Relaxed structures: BiOBr on PtO2

In the stack, the two sheets are strained by up to about 3% to share a cell.

The stack (Bi16Br16O46Pt15), relaxed in r2SCAN+rVV10:
93
Lattice="11.1332 0 0 -0.2182 11.1311 0 0 0 24.6596" pbc="T T F"
O 6.44 0.236 6.977
O 3.446 0.983 6.975
O 0.469 1.726 6.985
O 8.623 2.462 6.977
O 5.629 3.214 6.972
O 2.653 3.949 6.987
O 10.805 4.687 6.981
O 7.816 5.44 6.975
O 4.836 6.175 6.988
O 1.856 6.914 6.982
O 10.002 7.662 6.976
O 7.016 8.402 6.985
O 4.039 9.141 6.981
O 1.05 9.886 6.976
O 9.199 10.63 6.982
Pt 0 -0.001 7.947
Pt 5.164 1.486 7.936
Pt 7.347 3.713 7.936
Pt 9.533 5.937 7.942
Pt 0.584 8.161 7.945
Pt 8.733 8.905 7.948
Pt 2.766 10.388 7.943
Pt 8.15 0.742 7.952
Pt 2.183 2.225 7.953
Pt 10.333 2.968 7.953
Pt 4.366 4.452 7.956
Pt 1.383 5.194 7.954
Pt 6.55 6.679 7.954
Pt 3.567 7.42 7.954
Pt 5.749 9.647 7.953
O 1.714 0.495 8.911
O 9.865 1.244 8.925
O 6.875 1.993 8.899
O 3.899 2.723 8.917
O 0.914 3.472 8.926
O 9.055 4.214 8.906
O 6.086 4.953 8.918
O 3.096 5.698 8.925
O 0.109 6.439 8.915
O 8.271 7.181 8.912
O 5.279 7.924 8.927
O 2.296 8.669 8.916
O 10.451 9.404 8.906
O 7.463 10.149 8.925
O 4.479 10.9 8.907
Br 1.674 1.573 11.988
Br 7.249 1.552 12.004
Br 4.404 4.345 11.978
Br 9.984 4.347 11.991
Br 1.568 7.127 11.975
Br 7.121 7.126 11.987
Br 4.291 9.897 11.988
Br 9.849 9.919 11.997
Bi 4.457 1.563 13.57
Bi 10.024 1.56 13.568
Bi 1.619 4.343 13.565
Bi 7.185 4.346 13.57
Bi 4.35 7.128 13.564
Bi 9.918 7.125 13.57
Bi 1.514 9.907 13.57
Bi 7.08 9.911 13.568
O 0.31 0.17 14.799
O 3.092 0.17 14.822
O 5.874 0.17 14.8
O 8.659 0.169 14.825
O 0.256 2.954 14.825
O 3.04 2.952 14.799
O 5.82 2.954 14.822
O 8.604 2.954 14.8
O 0.199 5.738 14.799
O 2.984 5.736 14.824
O 5.768 5.734 14.799
O 8.55 5.736 14.822
O 0.146 8.518 14.822
O 2.926 8.519 14.799
O 5.711 8.517 14.825
O 8.495 8.517 14.799
Bi 1.675 1.561 16.054
Bi 7.242 1.561 16.053
Bi 4.403 4.345 16.054
Bi 9.971 4.342 16.054
Bi 1.568 7.125 16.054
Bi 7.133 7.127 16.054
Bi 4.297 9.908 16.054
Bi 9.863 9.908 16.054
Br 4.457 1.562 17.634
Br 10.023 1.562 17.635
Br 1.619 4.345 17.635
Br 7.186 4.345 17.634
Br 4.348 7.128 17.635
Br 9.914 7.128 17.634
Br 1.51 9.911 17.635
Br 7.077 9.911 17.635
